Relaxed structures from a DFT study of S on Si's site at the quadruple Shockley stacking fault (4,4) on (0001) in SiC (P63mc); 4H polytype

They can include metastable forms, forms that only their symmetry keeps from distorting, and reference structures, such as a clean host or a free molecule. Many lattices were held, and may come from another functional. Learned potentials proposed many of the starting structures, and made any amorphous part.

A periodic cell with the fault and a point defect at one site (144 C, 1 S and 143 Si atoms), relaxed in r2SCAN:
288
Lattice="9.2277 -5.3276 0 0 10.6552 0 0 0 30.1986" pbc="T T T"
Si 7.657 -2.683 0.016
Si 3.115 0.023 0.019
Si 6.155 -0.013 0.003
Si 9.222 -0.003 0.007
Si 1.577 2.687 0.019
Si 3.066 5.338 0.003
Si 1.505 7.974 0.016
Si 4.608 7.989 0.007
S 0.491 0.284 0.197
C 4.618 -2.662 1.902
C 7.696 -2.669 1.904
C 0.047 0.028 1.908
C 3.103 0.003 1.907
C 6.162 -0.003 1.899
C 1.554 2.686 1.908
C 4.62 2.668 1.893
C 7.691 2.658 1.884
C 0.003 5.331 1.902
C 3.078 5.338 1.899
C 6.147 5.332 1.884
C 1.536 8.001 1.904
Si 4.634 -0.89 2.53
Si 7.696 -0.883 2.524
Si 3.09 1.784 2.526
Si 6.158 1.777 2.514
Si 9.22 1.781 2.521
Si 4.618 4.445 2.514
Si 7.673 4.431 2.467
Si 1.546 4.459 2.53
Si 3.082 7.107 2.524
Si 6.152 7.096 2.521
Si 1.593 -0.894 2.553
Si 0.022 1.828 2.553
C 6.156 -3.55 4.409
C 1.547 -0.883 4.421
C 4.623 -0.886 4.416
C 7.696 -0.886 4.412
C 0.008 1.782 4.421
C 3.083 1.781 4.412
C 6.158 1.779 4.405
C 1.544 4.447 4.416
C 4.619 4.444 4.405
C 7.708 4.45 4.376
C 0.004 7.107 4.409
C 3.08 7.108 4.411
Si 7.693 -4.439 5.036
Si 3.089 -1.775 5.05
Si 6.159 -1.775 5.045
Si 1.55 0.895 5.049
Si 4.622 0.892 5.043
Si 7.693 0.892 5.041
Si 0.006 3.563 5.05
Si 3.084 3.557 5.043
Si 6.162 3.558 5.026
Si 1.542 6.222 5.045
Si 4.619 6.217 5.04
Si 0.002 8.882 5.036
C 7.694 -4.439 6.929
C 3.081 -1.773 6.938
C 6.157 -1.775 6.936
C 1.543 0.891 6.937
C 4.618 0.891 6.935
C 7.693 0.89 6.933
C 0.004 3.555 6.938
C 3.08 3.555 6.935
C 6.159 3.556 6.924
C 1.541 6.219 6.936
C 4.617 6.218 6.933
C 0.003 8.883 6.929
Si 6.155 -3.551 7.559
Si 1.541 -0.886 7.56
Si 4.619 -0.885 7.561
Si 7.693 -0.885 7.562
Si 0.003 1.778 7.56
Si 3.081 1.779 7.561
Si 6.156 1.78 7.556
Si 1.543 4.443 7.561
Si 4.619 4.442 7.556
Si 7.693 4.442 7.557
Si 0.003 7.106 7.559
Si 3.08 7.105 7.562
C 6.154 -3.552 9.445
C 1.539 -0.887 9.445
C 4.616 -0.887 9.447
C 7.692 -0.887 9.447
C 0.001 1.776 9.446
C 3.078 1.777 9.447
C 6.154 1.778 9.444
C 1.54 4.441 9.447
C 4.617 4.44 9.444
C 7.692 4.441 9.444
C 0.002 7.105 9.445
C 3.078 7.104 9.447
Si 4.616 -2.663 10.074
Si 7.691 -2.663 10.074
Si 0.001 0 10.074
Si 3.077 0.001 10.074
Si 6.154 0.002 10.073
Si 1.539 2.665 10.074
Si 4.616 2.665 10.073
Si 7.691 2.665 10.073
Si 0.002 5.329 10.074
Si 3.078 5.328 10.074
Si 6.154 5.328 10.073
Si 1.54 7.992 10.074
C 4.614 -2.664 11.96
C 7.69 -2.664 11.96
C 0 0 11.96
C 3.076 0 11.96
C 6.152 0 11.96
C 1.538 2.664 11.96
C 4.614 2.664 11.96
C 7.69 2.664 11.96
C 0 5.328 11.96
C 3.077 5.327 11.96
C 6.152 5.327 11.96
C 1.538 7.991 11.96
Si 7.69 -4.44 12.587
Si 3.076 -1.776 12.587
Si 6.152 -1.776 12.587
Si 1.538 0.888 12.588
Si 4.614 0.888 12.587
Si 7.69 0.888 12.587
Si 0 3.552 12.587
Si 3.076 3.551 12.587
Si 6.152 3.551 12.587
Si 1.538 6.215 12.587
Si 4.614 6.215 12.588
Si 0 8.879 12.587
C 6.15 -1.777 14.473
C 9.226 -1.777 14.473
C 1.536 0.887 14.473
C 4.612 0.887 14.473
C 7.688 0.887 14.473
C 3.074 3.551 14.473
C 6.15 3.551 14.473
C 9.226 3.551 14.473
C 1.537 6.214 14.473
C 4.612 6.214 14.473
C 7.688 6.214 14.473
C 3.075 8.878 14.473
Si 9.226 -3.553 15.106
Si 4.612 -0.889 15.106
Si 7.688 -0.889 15.106
Si 3.074 1.774 15.106
Si 6.15 1.774 15.106
Si 9.226 1.774 15.106
Si 1.536 4.438 15.106
Si 4.612 4.438 15.106
Si 7.688 4.438 15.106
Si 3.074 7.102 15.106
Si 6.15 7.102 15.106
Si 1.536 9.766 15.106
C 9.224 -3.554 16.998
C 4.61 -0.89 16.998
C 7.686 -0.89 16.997
C 3.072 1.774 16.998
C 6.148 1.773 16.997
C 9.224 1.774 16.997
C 1.534 4.438 16.998
C 4.61 4.437 16.997
C 7.686 4.437 16.997
C 3.072 7.101 16.997
C 6.148 7.101 16.997
C 1.534 9.765 16.998
Si 6.148 -1.779 17.623
Si 9.223 -1.778 17.624
Si 1.534 0.885 17.624
Si 4.609 0.885 17.624
Si 7.685 0.885 17.623
Si 3.071 3.549 17.624
Si 6.147 3.549 17.623
Si 9.224 3.549 17.623
Si 1.533 6.213 17.623
Si 4.609 6.213 17.623
Si 7.686 6.213 17.623
Si 3.072 8.877 17.624
C 6.145 -1.78 19.51
C 9.221 -1.78 19.51
C 1.531 0.884 19.51
C 4.607 0.884 19.51
C 7.683 0.884 19.509
C 3.069 3.548 19.51
C 6.145 3.548 19.509
C 9.221 3.548 19.51
C 1.53 6.212 19.51
C 4.606 6.212 19.509
C 7.683 6.212 19.51
C 3.069 8.876 19.51
Si 7.682 -2.668 20.138
Si 3.069 -0.004 20.138
Si 6.144 -0.005 20.138
Si 9.22 -0.004 20.138
Si 1.53 2.66 20.138
Si 4.606 2.66 20.138
Si 7.682 2.659 20.137
Si 3.067 5.324 20.138
Si 6.144 5.324 20.137
Si 9.221 5.324 20.138
Si 1.53 7.988 20.138
Si 4.606 7.987 20.138
C 7.68 -2.67 22.025
C 3.066 -0.006 22.026
C 6.142 -0.007 22.024
C 9.217 -0.005 22.025
C 1.527 2.658 22.025
C 4.604 2.658 22.024
C 7.679 2.658 22.023
C 3.064 5.323 22.024
C 6.141 5.322 22.023
C 9.217 5.322 22.025
C 1.527 7.986 22.025
C 4.603 7.985 22.025
Si 6.142 1.768 22.65
Si 4.602 4.435 22.65
Si 7.678 4.433 22.65
Si 9.216 -3.558 22.652
Si 4.603 -0.895 22.652
Si 7.68 -0.895 22.653
Si 3.066 1.77 22.651
Si 9.216 1.77 22.652
Si 1.526 4.434 22.652
Si 3.065 7.099 22.653
Si 6.141 7.097 22.652
Si 1.527 9.761 22.652
C 9.213 -3.561 24.54
C 4.6 -0.897 24.54
C 7.678 -0.897 24.541
C 3.063 1.769 24.538
C 6.139 1.765 24.532
C 9.214 1.769 24.538
C 1.523 4.433 24.54
C 4.597 4.435 24.532
C 7.672 4.43 24.533
C 3.062 7.099 24.541
C 6.138 7.096 24.538
C 1.522 9.76 24.541
Si 6.139 -1.785 25.172
Si 9.215 -1.786 25.173
Si 1.524 0.881 25.166
Si 4.602 0.88 25.169
Si 7.676 0.88 25.171
Si 3.063 3.547 25.169
Si 6.132 3.541 25.166
Si 9.206 3.544 25.171
Si 1.523 6.209 25.171
Si 4.6 6.209 25.171
Si 7.672 6.201 25.171
Si 3.06 8.874 25.173
C 6.126 3.537 27.04
C 6.138 -1.785 27.063
C 9.216 -1.791 27.076
C 1.524 0.881 27.065
C 4.6 0.877 27.059
C 7.677 0.877 27.065
C 3.059 3.546 27.059
C 9.202 3.544 27.061
C 1.523 6.209 27.063
C 4.598 6.211 27.065
C 7.67 6.198 27.061
C 3.056 8.878 27.076
Si 9.203 -3.579 27.662
Si 4.604 -0.892 27.692
Si 7.677 -0.898 27.689
Si 3.072 1.774 27.683
Si 6.137 1.771 27.687
Si 9.212 1.772 27.689
Si 1.529 4.435 27.692
Si 4.601 4.43 27.687
Si 7.656 4.421 27.729
Si 3.06 7.098 27.689
Si 6.14 7.093 27.689
Si 1.501 9.761 27.662
C 7.58 4.377 29.537
C 1.583 -0.887 29.572
C 4.623 -0.897 29.577
C 7.696 -0.911 29.577
C 6.142 1.743 29.572
C 0.022 1.815 29.571
C 3.09 1.784 29.565
C 9.21 1.77 29.575
C 4.58 4.448 29.572
C 1.534 4.454 29.577
C 3.058 7.121 29.577
C 6.137 7.092 29.575
Si 4.625 2.671 30.191
Si 7.667 2.69 30.176
Si 6.162 5.296 30.176

A periodic cell with the fault and a point defect at one site (144 C, 1 S and 143 Si atoms), relaxed in r2SCAN:
288
Lattice="9.2277 -5.3276 0 0 10.6552 0 0 0 30.1986" pbc="T T T"
Si 4.615 -2.661 0.006
Si 3.076 0.034 0.016
Si 6.139 0 0.003
Si 7.691 2.615 0.019
Si 4.615 2.666 0.006
Si 3.09 5.328 0.003
Si 6.153 5.361 0.016
Si 1.539 7.943 0.019
S 0.001 10.085 0.198
C 7.685 -2.665 1.884
C 3.068 -0.007 1.904
C 6.145 -0.01 1.9
C 7.679 2.636 1.907
C 1.545 2.663 1.884
C 4.613 2.656 1.902
C 0.001 5.317 1.893
C 3.084 5.317 1.9
C 6.161 5.321 1.904
C 1.55 7.964 1.907
C 4.616 7.983 1.901
C 0.001 10.598 1.909
Si 6.16 -3.552 2.521
Si 4.615 -0.899 2.524
Si 7.689 -0.897 2.515
Si 0.001 1.792 2.467
Si 3.069 1.776 2.521
Si 6.14 1.756 2.53
Si 1.541 4.431 2.515
Si 4.614 4.429 2.524
Si 0.001 7.084 2.526
Si 3.089 7.084 2.53
Si 7.658 4.391 2.553
Si 1.572 9.719 2.553
C 4.612 -0.897 4.411
C 7.69 -0.897 4.405
C 0.001 1.752 4.377
C 3.076 1.768 4.409
C 6.149 1.764 4.416
C 1.539 4.43 4.405
C 4.617 4.431 4.411
C 7.69 4.427 4.421
C 0.001 7.092 4.412
C 3.08 7.092 4.416
C 6.153 7.096 4.408
C 1.539 9.754 4.421
Si 6.153 -1.784 5.04
Si 1.538 0.882 5.036
Si 4.611 0.879 5.045
Si 7.69 0.876 5.043
Si 0.001 3.537 5.026
Si 3.076 3.544 5.04
Si 6.146 3.538 5.05
Si 1.539 6.203 5.043
Si 4.618 6.206 5.045
Si 7.691 6.21 5.036
Si 0.001 8.863 5.049
Si 3.083 8.865 5.05
C 6.152 -1.782 6.933
C 1.537 0.882 6.929
C 4.613 0.881 6.936
C 7.69 0.88 6.935
C 0 3.541 6.924
C 3.077 3.546 6.933
C 6.152 3.544 6.938
C 1.538 6.208 6.935
C 4.616 6.208 6.936
C 7.692 6.209 6.929
C 0.001 8.872 6.937
C 3.077 8.872 6.938
Si 4.615 -0.894 7.562
Si 7.691 -0.896 7.557
Si 0 1.769 7.557
Si 3.075 1.77 7.559
Si 6.152 1.768 7.562
Si 1.537 4.431 7.557
Si 4.614 4.434 7.562
Si 7.69 4.434 7.56
Si 0 7.095 7.561
Si 3.077 7.095 7.561
Si 6.153 7.098 7.559
Si 1.539 9.762 7.56
C 4.614 -0.892 9.447
C 7.691 -0.892 9.444
C 0 1.773 9.444
C 3.076 1.773 9.445
C 6.152 1.772 9.447
C 1.537 4.436 9.444
C 4.614 4.436 9.447
C 7.69 4.437 9.446
C 0 7.1 9.447
C 3.076 7.1 9.447
C 6.153 7.1 9.445
C 1.538 9.765 9.446
Si 7.69 -2.667 10.073
Si 3.076 -0.003 10.074
Si 6.153 -0.004 10.074
Si 1.538 2.661 10.073
Si 4.614 2.661 10.074
Si 7.69 2.661 10.074
Si 0 5.324 10.073
Si 3.075 5.324 10.074
Si 6.152 5.325 10.074
Si 1.538 7.989 10.074
Si 4.614 7.988 10.074
Si 0 10.653 10.073
C 4.614 -2.665 11.96
C 7.69 -2.665 11.96
C 0 0 11.96
C 3.076 0 11.96
C 6.152 -0.001 11.96
C 1.538 2.663 11.96
C 4.614 2.663 11.96
C 7.69 2.663 11.96
C 0 5.327 11.96
C 3.075 5.327 11.96
C 6.152 5.327 11.96
C 1.538 7.991 11.96
Si 7.69 -4.44 12.587
Si 3.076 -1.776 12.587
Si 6.152 -1.776 12.587
Si 1.538 0.888 12.587
Si 4.614 0.888 12.587
Si 7.69 0.888 12.587
Si 0 3.551 12.587
Si 3.076 3.551 12.587
Si 6.152 3.552 12.587
Si 1.538 6.215 12.587
Si 4.614 6.215 12.587
Si 0 8.879 12.587
C 7.69 -4.438 14.473
C 3.076 -1.774 14.473
C 6.152 -1.774 14.473
C 1.538 0.89 14.473
C 4.614 0.889 14.473
C 7.69 0.89 14.473
C 0 3.553 14.473
C 3.076 3.553 14.473
C 6.152 3.553 14.473
C 1.538 6.217 14.473
C 4.614 6.217 14.473
C 0 8.881 14.473
Si 6.152 -3.55 15.106
Si 1.538 -0.886 15.105
Si 4.614 -0.886 15.105
Si 7.69 -0.886 15.105
Si 0 1.778 15.105
Si 3.076 1.778 15.105
Si 6.152 1.778 15.105
Si 1.538 4.442 15.105
Si 4.614 4.442 15.105
Si 7.69 4.442 15.105
Si 0 7.106 15.106
Si 3.076 7.105 15.105
C 6.152 -3.548 16.997
C 1.538 -0.884 16.997
C 4.614 -0.884 16.997
C 7.69 -0.884 16.997
C 0 1.78 16.997
C 3.076 1.78 16.997
C 6.152 1.78 16.997
C 1.538 4.444 16.997
C 4.614 4.444 16.997
C 7.69 4.443 16.997
C 0 7.107 16.998
C 3.076 7.107 16.997
Si 7.69 -4.436 17.623
Si 3.076 -1.772 17.623
Si 6.152 -1.772 17.623
Si 1.538 0.892 17.623
Si 4.614 0.892 17.623
Si 7.69 0.892 17.623
Si 0 3.556 17.623
Si 3.076 3.556 17.623
Si 6.152 3.556 17.623
Si 1.538 6.22 17.623
Si 4.614 6.22 17.623
Si 0 8.883 17.623
C 7.69 -4.434 19.509
C 3.076 -1.77 19.51
C 6.152 -1.77 19.509
C 1.538 0.893 19.509
C 4.613 0.894 19.509
C 7.69 0.893 19.51
C 0 3.557 19.509
C 3.076 3.558 19.509
C 6.152 3.557 19.51
C 1.539 6.221 19.51
C 4.615 6.222 19.509
C 0 8.885 19.51
Si 4.614 -2.657 20.138
Si 7.69 -2.657 20.137
Si 0 0.006 20.138
Si 3.076 0.006 20.138
Si 6.151 0.007 20.137
Si 1.538 2.67 20.137
Si 4.614 2.67 20.137
Si 7.69 2.67 20.138
Si 0 5.334 20.137
Si 3.077 5.334 20.137
Si 6.152 5.334 20.138
Si 1.538 7.998 20.138
C 4.615 -2.655 22.024
C 7.69 -2.655 22.022
C 0 0.008 22.024
C 3.076 0.009 22.025
C 6.151 0.01 22.024
C 1.539 2.672 22.022
C 4.614 2.673 22.024
C 7.69 2.672 22.025
C 0 5.336 22.023
C 3.078 5.337 22.024
C 6.152 5.336 22.025
C 1.539 8 22.025
Si 7.688 -0.878 22.649
Si 0 1.786 22.65
Si 1.54 4.449 22.649
Si 6.153 -3.542 22.652
Si 1.538 -0.878 22.652
Si 4.613 -0.879 22.653
Si 3.076 1.786 22.652
Si 6.151 1.786 22.652
Si 4.615 4.449 22.653
Si 7.69 4.449 22.652
Si 0 7.112 22.651
Si 3.077 7.113 22.652
C 6.153 -3.54 24.538
C 1.538 -0.874 24.54
C 4.612 -0.877 24.541
C 7.687 -0.875 24.532
C 0.001 1.792 24.533
C 3.076 1.787 24.538
C 6.151 1.789 24.539
C 1.543 4.453 24.532
C 4.617 4.45 24.541
C 7.691 4.453 24.54
C 0.001 7.114 24.538
C 3.078 7.116 24.539
Si 7.694 -4.421 25.171
Si 3.074 -1.763 25.173
Si 6.152 -1.764 25.171
Si 1.535 0.907 25.171
Si 4.613 0.9 25.171
Si 7.689 0.899 25.168
Si 0.001 3.571 25.165
Si 3.077 3.563 25.171
Si 6.155 3.564 25.173
Si 1.541 6.226 25.168
Si 4.616 6.227 25.171
Si 0.001 8.891 25.166
C 0.001 3.578 27.039
C 7.697 -4.418 27.061
C 3.068 -1.762 27.076
C 6.149 -1.764 27.064
C 1.533 0.91 27.061
C 4.614 0.9 27.063
C 7.687 0.901 27.058
C 3.08 3.564 27.064
C 6.161 3.566 27.076
C 1.542 6.229 27.058
C 4.616 6.228 27.063
C 0.001 8.891 27.065
Si 6.156 -3.54 27.689
Si 1.526 -0.857 27.662
Si 4.612 -0.875 27.689
Si 7.693 -0.876 27.687
Si 0.001 1.81 27.729
Si 3.073 1.787 27.689
Si 6.153 1.782 27.692
Si 1.537 4.451 27.687
Si 4.618 4.452 27.689
Si 7.703 4.471 27.662
Si 0.001 7.103 27.683
Si 3.076 7.11 27.692
C 0 1.899 29.537
C 6.156 -3.538 29.575
C 4.591 -0.885 29.577
C 7.667 -0.867 29.572
C 3.073 1.79 29.575
C 6.139 1.768 29.577
C 4.638 4.442 29.577
C 7.669 4.397 29.572
C 1.563 4.461 29.573
C 0.001 7.084 29.565
C 3.09 7.096 29.577
C 1.561 9.725 29.572
Si 7.724 -2.661 30.176
Si 1.505 2.667 30.176
Si 0.001 5.311 30.191
